Relaxed structures: R-3m RbYS2(0001) on Fm-3m Cs2ZrCl6(111)

6 cells of RbYS2(0001) on 2 of Cs2ZrCl6(111), with [1-100] along [10-1]; the film is strained by +4.1% and +4.1% in the plane and −2.8% along its normal. The learned potential PET-MAD placed the film on the substrate, for up to three pairs of terminations. DFT then relaxed up to 6 Å on each side of the interface, with the rest of the substrate held and the rest of the film rigid, and the same atoms of each slab alone.

The interface (48 Cl, 16 Cs, 18 Rb, 36 S, 18 Y and 8 Zr atoms), relaxed in r2SCAN+rVV10:
144
Lattice="7.2954 0 0 0 12.636 0 0 0 60.48" pbc="T T F"
Cl 1.757 1.02 7.725
Cl 5.531 1.021 7.728
Cl 3.645 4.29 7.722
Cl 1.884 7.339 7.728
Cl 5.405 7.338 7.725
Cl 7.293 10.608 7.722
Cs 0.005 4.214 7.776
Cs 3.652 10.532 7.776
Zr 7.293 0.004 9.118
Zr 3.646 6.322 9.118
Cl 7.293 2.005 10.584
Cl 1.91 5.316 10.579
Cl 5.38 5.317 10.579
Cl 3.645 8.323 10.584
Cl 1.732 11.636 10.579
Cl 5.558 11.634 10.579
Cs 3.651 2.111 10.685
Cs 0.003 8.429 10.685
Cs 0 0 13.668
Cl 3.648 0.086 13.728
Cl 1.898 3.116 13.728
Cl 5.397 3.116 13.728
Cs 3.648 6.318 13.668
Cl 0 6.404 13.728
Cl 1.75 9.434 13.728
Cl 5.546 9.434 13.728
Zr 3.648 2.106 15.157
Zr 0 8.424 15.157
Cl 1.898 1.096 16.585
Cl 5.397 1.096 16.585
Cl 3.648 4.127 16.585
Cs 0 4.212 16.646
Cl 1.75 7.414 16.585
Cl 5.546 7.414 16.585
Cl 0 10.444 16.585
Cs 3.648 10.53 16.646
Cs 3.648 2.106 19.624
Cs 0 8.424 19.624
Cl 0 2.192 19.685
Cl 1.75 5.222 19.685
Cl 5.546 5.222 19.685
Cl 3.648 8.51 19.685
Cl 1.898 11.54 19.685
Cl 5.397 11.54 19.685
Zr 0 4.212 21.113
Zr 3.648 10.53 21.113
Cl 1.75 3.202 22.542
Cl 5.546 3.202 22.542
Cl 0 6.232 22.542
Cl 1.898 9.52 22.542
Cl 5.397 9.52 22.542
Cl 3.648 12.55 22.542
Cs 0 0 22.603
Cs 3.648 6.318 22.603
Cs 0.02 4.241 25.592
Cs 3.673 10.47 25.606
Cl 0.027 10.625 25.628
Cl 1.798 1.003 25.679
Cl 5.556 1.004 25.691
Cl 3.662 4.262 25.67
Cl 1.923 7.32 25.687
Cl 5.393 7.32 25.659
Zr 0.036 12.61 27.04
Zr 3.669 6.298 27.064
Cl 0.038 2.002 28.494
Cl 1.915 5.242 28.5
Cl 5.452 5.249 28.471
Cl 1.799 11.604 28.519
Cl 5.577 11.603 28.525
Cl 3.678 8.251 28.623
Cs 3.687 2.135 28.8
Cs 0.072 7.962 30.563
Rb 0.059 0.041 31.141
Rb 3.713 5.947 31.146
Rb 3.722 10.441 31.058
S 4.952 8.234 33.092
S 1.27 10.33 33.087
S 1.332 1.932 33.216
S 4.962 4.008 33.207
S 1.296 6.151 33.172
S 4.943 12.454 33.172
Y 6.178 1.955 34.561
Y 2.529 4.003 34.559
Y 6.178 6.095 34.566
Y 2.5 8.226 34.576
Y 6.164 10.344 34.574
Y 2.523 12.493 34.583
S 3.746 1.913 36.005
S 0.096 4.036 36
S 3.74 6.155 35.975
S 0.081 8.248 35.969
S 3.729 10.333 35.958
S 0.089 12.428 35.976
Rb 1.306 1.921 38.272
Rb 4.954 4.027 38.272
Rb 1.306 6.133 38.272
Rb 4.954 8.239 38.272
Rb 1.306 10.345 38.272
Rb 4.954 12.451 38.272
S 6.17 1.92 40.562
S 2.522 4.026 40.562
S 6.17 6.132 40.562
S 2.522 8.238 40.562
S 6.17 10.344 40.562
S 2.522 12.45 40.562
Y 3.739 1.921 41.974
Y 0.091 4.027 41.974
Y 3.739 6.133 41.974
Y 0.091 8.239 41.974
Y 3.739 10.345 41.974
Y 0.091 12.451 41.974
S 1.306 1.919 43.387
S 4.954 4.026 43.387
S 1.306 6.131 43.387
S 4.954 8.238 43.387
S 1.306 10.344 43.387
S 4.954 12.45 43.387
Rb 6.17 1.921 45.677
Rb 2.522 4.027 45.677
Rb 6.17 6.133 45.677
Rb 2.522 8.239 45.677
Rb 6.17 10.345 45.677
Rb 2.522 12.451 45.677
S 3.714 1.919 47.951
S 0.11 4.026 47.952
S 3.714 6.131 47.951
S 0.11 8.238 47.952
S 3.714 10.344 47.951
S 0.11 12.45 47.952
Y 4.977 4.023 49.338
Y 4.977 8.235 49.338
Y 4.977 12.447 49.338
Y 1.276 1.914 49.4
Y 1.276 6.126 49.4
Y 1.276 10.338 49.4
S 6.152 1.919 50.751
S 2.545 4.024 50.791
S 6.152 6.131 50.751
S 2.545 8.236 50.791
S 6.152 10.343 50.751
S 2.545 12.448 50.791
Rb 3.768 1.916 52.78
Rb 3.768 6.128 52.78
Rb 3.768 10.34 52.78

The strained slab of R-3m RbYS2(0001) alone (18 Rb, 36 S and 18 Y atoms), relaxed in r2SCAN+rVV10:
72
Lattice="7.2954 0 0 0 12.636 0 0 0 35.84" pbc="T T F"
Rb 3.718 5.898 7.137
Rb 0.076 0.07 7.161
Rb 3.735 10.32 7.176
S 1.333 6.123 9.141
S 4.93 8.204 9.077
S 1.29 10.393 9.073
S 4.957 12.436 9.11
S 1.323 1.93 9.191
S 4.969 4 9.174
Y 6.18 1.958 10.55
Y 2.531 4.018 10.541
Y 6.207 6.099 10.497
Y 2.506 8.198 10.539
Y 6.177 10.324 10.541
Y 2.521 12.483 10.569
S 0.087 8.243 11.926
S 3.742 10.332 11.926
S 3.756 1.906 11.974
S 0.099 4.031 11.972
S 3.758 6.147 11.953
S 0.084 12.425 11.951
Rb 1.313 1.917 14.243
Rb 4.961 4.023 14.243
Rb 1.313 6.129 14.243
Rb 4.961 8.235 14.243
Rb 1.313 10.341 14.243
Rb 4.961 12.447 14.243
S 6.177 1.917 16.532
S 2.529 4.023 16.532
S 6.177 6.129 16.532
S 2.529 8.235 16.532
S 6.177 10.341 16.532
S 2.529 12.447 16.532
Y 3.746 1.917 17.945
Y 0.098 4.023 17.945
Y 3.746 6.129 17.945
Y 0.098 8.235 17.945
Y 3.746 10.341 17.945
Y 0.098 12.447 17.945
S 1.313 1.916 19.358
S 4.961 4.022 19.358
S 1.313 6.128 19.358
S 4.961 8.234 19.358
S 1.313 10.34 19.358
S 4.961 12.446 19.358
Rb 6.177 1.917 21.648
Rb 2.529 4.023 21.648
Rb 6.177 6.129 21.648
Rb 2.529 8.235 21.648
Rb 6.177 10.341 21.648
Rb 2.529 12.447 21.648
S 3.721 1.916 23.922
S 0.117 4.023 23.923
S 3.721 6.128 23.922
S 0.117 8.235 23.923
S 3.721 10.34 23.922
S 0.117 12.447 23.923
Y 4.984 4.019 25.309
Y 4.984 8.232 25.309
Y 4.984 12.444 25.309
Y 1.283 1.911 25.371
Y 1.283 6.123 25.371
Y 1.283 10.335 25.371
S 6.159 1.915 26.722
S 6.159 6.127 26.722
S 6.159 10.339 26.722
S 2.552 4.021 26.762
S 2.552 8.233 26.762
S 2.552 12.445 26.762
Rb 3.775 1.913 28.751
Rb 3.775 6.125 28.751
Rb 3.775 10.337 28.751
